Relaxed structures from a DFT study of Bi on Ge's site next to a vacancy of Ge in Ge (Fd-3m)

They can include metastable forms and reference structures, such as a clean host or a free molecule. Learned potentials proposed many of the starting structures, and made any amorphous part.

A periodic cell (BiGe214, charge -1, net moment 2 μB), relaxed in HSE06:
215
Lattice="-16.9712 0.0001 0 -0.0001 16.9732 0 0 0 -16.9735" pbc="T T T"
Ge -16.267 0.703 -16.266
Ge -10.601 0.701 -16.264
Ge -4.946 0.701 -16.261
Ge -13.431 3.532 -16.266
Ge -7.782 3.532 -16.264
Ge -2.126 3.539 -16.262
Ge -16.259 6.361 -16.274
Ge -10.602 6.369 -16.266
Ge -4.969 6.374 -16.266
Ge -13.438 9.199 -16.262
Ge -7.756 9.194 -16.267
Ge -16.273 12.042 -16.265
Ge -10.6 12.02 -16.261
Ge -7.761 14.835 -16.258
Ge -2.121 14.829 -16.267
Ge -13.431 14.856 -16.264
Ge -4.796 11.871 -16.054
Bi -2.463 9.535 -15.926
Ge -12.017 2.118 -14.851
Ge -6.361 2.122 -14.851
Ge -0.711 2.12 -14.851
Ge -14.848 4.949 -14.853
Ge -9.179 4.964 -14.851
Ge -3.534 4.968 -14.854
Ge -12.019 7.784 -14.851
Ge -14.867 10.607 -14.854
Ge -9.174 10.611 -14.851
Ge -12.021 13.435 -14.851
Ge -6.328 13.402 -14.866
Ge -3.537 16.248 -14.851
Ge -14.863 16.253 -14.851
Ge -9.184 16.258 -14.851
Ge -6.305 7.846 -14.823
Ge -0.682 7.754 -14.833
Ge -0.774 13.378 -14.822
Ge -4.797 9.405 -13.59
Ge -2.337 11.869 -13.592
Ge -13.442 0.702 -13.439
Ge -7.777 0.707 -13.437
Ge -2.127 0.701 -13.442
Ge -16.269 3.539 -13.439
Ge -10.602 3.543 -13.439
Ge -4.946 3.543 -13.442
Ge -13.438 6.371 -13.439
Ge -7.751 6.393 -13.448
Ge -2.122 6.374 -13.419
Ge -16.273 9.196 -13.419
Ge -10.6 9.2 -13.442
Ge -13.443 12.019 -13.442
Ge -7.766 12.032 -13.43
Ge -16.292 14.824 -13.448
Ge -4.958 14.84 -13.429
Ge -10.607 14.851 -13.437
Ge -3.565 7.845 -12.082
Ge -6.328 10.595 -12.059
Ge -0.774 10.64 -12.084
Ge -3.521 13.402 -12.059
Ge -14.853 2.122 -12.026
Ge -9.192 2.125 -12.025
Ge -3.537 2.122 -12.026
Ge -0.713 4.947 -12.016
Ge -12.021 4.955 -12.026
Ge -6.359 4.962 -12.029
Ge -14.846 7.786 -12.016
Ge -9.182 7.786 -12.029
Ge -12.021 10.61 -12.027
Ge -14.861 13.432 -12.029
Ge -9.192 13.437 -12.024
Ge -12.024 16.265 -12.025
Ge -6.364 16.266 -12.024
Ge -0.713 16.256 -12.029
Ge -16.268 0.703 -10.615
Ge -10.607 0.708 -10.611
Ge -4.951 0.707 -10.61
Ge -13.436 3.538 -10.612
Ge -7.774 3.542 -10.613
Ge -2.124 3.532 -10.605
Ge -16.266 6.368 -10.61
Ge -10.602 6.37 -10.615
Ge -4.94 6.393 -10.637
Ge -13.431 9.197 -10.605
Ge -7.761 9.203 -10.626
Ge -2.121 9.194 -10.632
Ge -16.292 12.013 -10.637
Ge -10.607 12.024 -10.61
Ge -4.958 12.032 -10.622
Ge -13.441 14.847 -10.614
Ge -2.13 14.835 -10.626
Ge -7.779 14.853 -10.608
Ge -12.022 2.123 -9.196
Ge -6.362 2.125 -9.196
Ge -0.709 2.117 -9.195
Ge -14.851 4.952 -9.197
Ge -9.189 4.954 -9.198
Ge -3.537 4.964 -9.208
Ge -12.016 7.782 -9.195
Ge -6.359 7.786 -9.205
Ge -0.713 7.786 -9.202
Ge -14.863 10.611 -9.208
Ge -9.184 10.61 -9.204
Ge -3.537 10.61 -9.213
Ge -12.024 13.436 -9.196
Ge -6.364 13.437 -9.195
Ge -0.713 13.432 -9.205
Ge -14.853 16.263 -9.198
Ge -9.193 16.267 -9.194
Ge -3.537 16.257 -9.203
Ge -13.437 0.706 -7.782
Ge -7.777 0.708 -7.78
Ge -2.124 0.701 -7.786
Ge -16.265 3.535 -7.783
Ge -10.605 3.538 -7.782
Ge -4.948 3.543 -7.785
Ge -13.434 6.367 -7.783
Ge -7.773 6.37 -7.785
Ge -2.122 6.369 -7.785
Ge -16.267 9.195 -7.785
Ge -10.601 9.198 -7.787
Ge -4.946 9.2 -7.787
Ge -13.442 12.022 -7.785
Ge -7.777 12.024 -7.78
Ge -2.127 12.02 -7.787
Ge -16.268 14.846 -7.785
Ge -10.608 14.85 -7.78
Ge -4.951 14.851 -7.78
Ge -14.851 2.121 -6.367
Ge -9.191 2.123 -6.365
Ge -3.537 2.118 -6.37
Ge -12.02 4.952 -6.367
Ge -6.362 4.955 -6.366
Ge -0.709 4.95 -6.37
Ge -14.849 7.782 -6.37
Ge -9.192 7.782 -6.371
Ge -3.537 7.784 -6.368
Ge -12.017 10.61 -6.37
Ge -6.361 10.61 -6.366
Ge -0.711 10.61 -6.368
Ge -14.853 13.435 -6.366
Ge -9.192 13.436 -6.362
Ge -3.537 13.434 -6.366
Ge -12.022 16.265 -6.365
Ge -6.362 16.265 -6.362
Ge -0.709 16.266 -6.371
Ge -16.265 0.705 -4.953
Ge -13.434 3.536 -4.952
Ge -7.775 3.537 -4.95
Ge -2.122 3.532 -4.956
Ge -16.263 6.365 -4.956
Ge -10.604 6.367 -4.953
Ge -13.431 9.195 -4.955
Ge -7.782 9.197 -4.956
Ge -13.436 14.849 -4.95
Ge -2.124 14.856 -4.956
Ge -10.605 0.706 -4.95
Ge -4.948 0.703 -4.944
Ge -4.949 6.371 -4.949
Ge -2.126 9.199 -4.949
Ge -16.269 12.023 -4.949
Ge -10.602 12.022 -4.944
Ge -4.946 12.019 -4.944
Ge -7.774 14.848 -4.946
Ge -12.02 2.121 -3.536
Ge -6.362 2.122 -3.533
Ge -0.709 2.118 -3.537
Ge -3.535 4.949 -3.539
Ge -14.849 4.951 -3.537
Ge -9.191 4.952 -3.536
Ge -12.017 7.782 -3.537
Ge -6.372 7.786 -3.541
Ge -0.707 7.78 -3.543
Ge -14.848 10.609 -3.538
Ge -9.179 10.61 -3.523
Ge -3.534 10.607 -3.52
Ge -12.021 13.435 -3.533
Ge -6.359 13.432 -3.525
Ge -0.713 13.445 -3.541
Ge -14.851 16.264 -3.536
Ge -9.19 16.263 -3.534
Ge -3.537 16.253 -3.523
Ge -13.434 0.705 -2.121
Ge -7.773 0.703 -2.118
Ge -2.122 0.703 -2.119
Ge -16.263 3.532 -2.123
Ge -10.604 3.535 -2.121
Ge -4.949 3.539 -2.117
Ge -13.431 6.365 -2.123
Ge -7.778 6.368 -2.12
Ge -2.114 6.36 -2.127
Ge -16.259 9.187 -2.127
Ge -10.602 9.195 -2.119
Ge -4.969 9.195 -2.113
Ge -13.438 12.023 -2.117
Ge -7.75 12.013 -2.094
Ge -2.123 12.042 -2.113
Ge -10.602 14.846 -2.118
Ge -4.94 14.824 -2.095
Ge -16.266 14.851 -2.12
Ge -14.849 2.118 -0.706
Ge -9.192 2.117 -0.706
Ge -3.537 2.12 -0.704
Ge -6.372 4.947 -0.702
Ge -0.707 4.945 -0.708
Ge -12.017 4.951 -0.706
Ge -14.844 7.78 -0.708
Ge -9.185 7.786 -0.702
Ge -3.555 7.754 -0.734
Ge -12.019 10.61 -0.704
Ge -0.682 10.628 -0.733
Ge -14.846 13.445 -0.702
Ge -9.182 13.432 -0.702
Ge -12.016 16.266 -0.706
Ge -6.359 16.256 -0.702
Ge -0.713 16.259 -0.702
Ge -6.304 10.639 -0.641
Ge -3.566 13.378 -0.642

A periodic cell (BiGe214, charge -2, net moment 1 μB), relaxed in HSE06:
215
Lattice="-16.9712 0.0001 0 -0.0001 16.9732 0 0 0 -16.9735" pbc="T T T"
Ge -16.264 0.707 -16.268
Ge -10.6 0.701 -16.262
Ge -4.946 0.699 -16.261
Ge -13.431 3.535 -16.264
Ge -7.785 3.531 -16.263
Ge -2.128 3.54 -16.26
Ge -16.268 6.366 -16.266
Ge -10.599 6.371 -16.264
Ge -4.981 6.38 -16.254
Ge -13.44 9.201 -16.26
Ge -7.736 9.188 -16.254
Ge -10.595 12.017 -16.259
Ge -16.277 12.051 -16.269
Ge -7.754 14.829 -16.253
Ge -2.114 14.831 -16.274
Ge -13.428 14.857 -16.266
Ge -4.735 11.867 -16.033
Bi -2.48 9.553 -15.909
Ge -12.018 2.116 -14.851
Ge -6.361 2.121 -14.851
Ge -0.711 2.12 -14.851
Ge -14.85 4.951 -14.853
Ge -3.536 4.971 -14.852
Ge -12.019 7.785 -14.851
Ge -14.874 10.61 -14.856
Ge -9.165 10.608 -14.85
Ge -12.02 13.432 -14.852
Ge -6.312 13.389 -14.877
Ge -3.535 16.243 -14.853
Ge -14.857 16.259 -14.851
Ge -9.181 16.254 -14.854
Ge -9.187 4.956 -14.846
Ge -6.304 7.84 -14.78
Ge -0.697 7.758 -14.83
Ge -0.767 13.39 -14.813
Ge -2.356 11.867 -13.654
Ge -4.743 9.424 -13.644
Ge -7.761 6.38 -13.45
Ge -16.284 14.833 -13.454
Ge -13.439 0.703 -13.439
Ge -7.778 0.705 -13.436
Ge -2.127 0.699 -13.442
Ge -16.27 3.54 -13.437
Ge -10.608 3.538 -13.438
Ge -4.948 3.545 -13.44
Ge -13.44 6.373 -13.438
Ge -2.135 6.38 -13.406
Ge -16.284 9.2 -13.419
Ge -10.595 9.199 -13.441
Ge -13.445 12.017 -13.443
Ge -7.745 12.019 -13.428
Ge -10.602 14.846 -13.437
Ge -4.957 14.834 -13.431
Ge -3.608 7.84 -12.083
Ge -6.307 10.552 -12.08
Ge -0.799 10.653 -12.104
Ge -3.51 13.389 -12.076
Ge -14.853 2.12 -12.026
Ge -9.194 2.121 -12.024
Ge -3.537 2.121 -12.026
Ge -0.718 4.947 -12.017
Ge -12.024 4.954 -12.025
Ge -6.365 4.958 -12.023
Ge -14.851 7.791 -12.018
Ge -9.182 7.779 -12.025
Ge -12.02 10.609 -12.028
Ge -14.866 13.431 -12.03
Ge -9.181 13.427 -12.031
Ge -12.023 16.26 -12.027
Ge -6.361 16.263 -12.027
Ge -0.711 16.254 -12.029
Ge -2.134 9.188 -10.652
Ge -16.269 0.702 -10.614
Ge -10.608 0.703 -10.611
Ge -4.951 0.705 -10.61
Ge -13.439 3.538 -10.611
Ge -7.776 3.536 -10.612
Ge -2.125 3.531 -10.603
Ge -16.27 6.37 -10.611
Ge -10.605 6.37 -10.613
Ge -4.938 6.38 -10.626
Ge -13.433 9.197 -10.605
Ge -7.758 9.206 -10.63
Ge -16.302 12.005 -10.647
Ge -10.602 12.022 -10.612
Ge -4.96 12.019 -10.642
Ge -13.441 14.843 -10.616
Ge -7.776 14.848 -10.611
Ge -2.135 14.829 -10.634
Ge -12.022 2.121 -9.197
Ge -6.363 2.122 -9.193
Ge -0.709 2.116 -9.195
Ge -14.854 4.954 -9.197
Ge -9.191 4.952 -9.197
Ge -3.542 4.956 -9.2
Ge -12.019 7.781 -9.193
Ge -6.363 7.779 -9.205
Ge -0.721 7.793 -9.211
Ge -14.867 10.613 -9.212
Ge -9.183 10.602 -9.205
Ge -3.538 10.608 -9.222
Ge -12.022 13.433 -9.199
Ge -6.357 13.427 -9.206
Ge -0.713 13.43 -9.21
Ge -14.852 16.261 -9.2
Ge -9.191 16.262 -9.196
Ge -3.534 16.254 -9.207
Ge -13.437 0.705 -7.783
Ge -7.777 0.703 -7.779
Ge -2.126 0.701 -7.787
Ge -16.267 3.537 -7.782
Ge -10.606 3.537 -7.781
Ge -4.95 3.538 -7.779
Ge -13.437 6.367 -7.781
Ge -7.775 6.369 -7.782
Ge -2.124 6.371 -7.788
Ge -16.271 9.195 -7.788
Ge -10.603 9.198 -7.785
Ge -4.947 9.199 -7.792
Ge -13.442 12.02 -7.788
Ge -7.775 12.022 -7.785
Ge -2.129 12.017 -7.792
Ge -16.269 14.845 -7.788
Ge -10.607 14.848 -7.781
Ge -4.951 14.846 -7.785
Ge -14.851 2.122 -6.367
Ge -9.19 2.121 -6.365
Ge -3.537 2.116 -6.368
Ge -12.021 4.952 -6.366
Ge -6.363 4.954 -6.363
Ge -0.711 4.955 -6.37
Ge -14.853 7.784 -6.368
Ge -9.194 7.781 -6.368
Ge -3.537 7.785 -6.368
Ge -12.017 10.609 -6.369
Ge -6.36 10.609 -6.367
Ge -0.712 10.61 -6.369
Ge -14.852 13.435 -6.369
Ge -9.188 13.433 -6.365
Ge -3.536 13.432 -6.367
Ge -12.021 16.264 -6.366
Ge -6.361 16.26 -6.364
Ge -0.708 16.266 -6.374
Ge -16.265 0.706 -4.954
Ge -13.436 3.537 -4.951
Ge -2.124 3.535 -4.956
Ge -16.267 6.369 -4.951
Ge -13.432 9.197 -4.955
Ge -7.782 9.197 -4.954
Ge -16.268 12.024 -4.95
Ge -13.436 14.849 -4.951
Ge -2.123 14.857 -4.959
Ge -10.604 0.705 -4.949
Ge -4.948 0.703 -4.947
Ge -7.776 3.538 -4.948
Ge -10.606 6.367 -4.949
Ge -4.95 6.373 -4.946
Ge -2.128 9.201 -4.946
Ge -10.599 12.02 -4.945
Ge -4.944 12.017 -4.942
Ge -7.772 14.843 -4.946
Ge -12.02 2.122 -3.535
Ge -6.362 2.12 -3.533
Ge -0.709 2.123 -3.539
Ge -14.85 4.954 -3.536
Ge -9.19 4.954 -3.533
Ge -3.535 4.951 -3.536
Ge -12.019 7.784 -3.534
Ge -6.369 7.79 -3.536
Ge -0.71 7.784 -3.535
Ge -14.847 10.609 -3.539
Ge -9.175 10.612 -3.519
Ge -3.532 10.61 -3.512
Ge -12.018 13.435 -3.535
Ge -6.357 13.431 -3.521
Ge -0.714 13.446 -3.543
Ge -14.85 16.265 -3.536
Ge -9.187 16.261 -3.535
Ge -3.537 16.259 -3.53
Ge -13.433 0.706 -2.121
Ge -7.773 0.702 -2.117
Ge -2.121 0.707 -2.122
Ge -16.264 3.536 -2.122
Ge -10.605 3.537 -2.119
Ge -4.951 3.54 -2.116
Ge -13.436 6.369 -2.119
Ge -7.776 6.369 -2.116
Ge -2.122 6.366 -2.119
Ge -16.264 9.2 -2.123
Ge -10.599 9.195 -2.116
Ge -4.969 9.2 -2.102
Ge -13.436 12.024 -2.118
Ge -7.74 12.005 -2.084
Ge -2.119 12.051 -2.11
Ge -10.599 14.845 -2.117
Ge -4.933 14.833 -2.102
Ge -16.265 14.853 -2.121
Ge -14.847 2.123 -0.706
Ge -9.192 2.116 -0.705
Ge -3.537 2.12 -0.704
Ge -6.37 4.948 -0.697
Ge -0.709 4.948 -0.706
Ge -12.017 4.955 -0.704
Ge -14.852 7.784 -0.705
Ge -9.177 7.793 -0.694
Ge -3.558 7.757 -0.718
Ge -12.018 10.61 -0.703
Ge -0.692 10.627 -0.723
Ge -14.843 13.446 -0.701
Ge -9.178 13.43 -0.702
Ge -12.013 16.266 -0.707
Ge -6.358 16.254 -0.704
Ge -0.711 16.265 -0.704
Ge -6.283 10.652 -0.616
Ge -3.574 13.39 -0.648
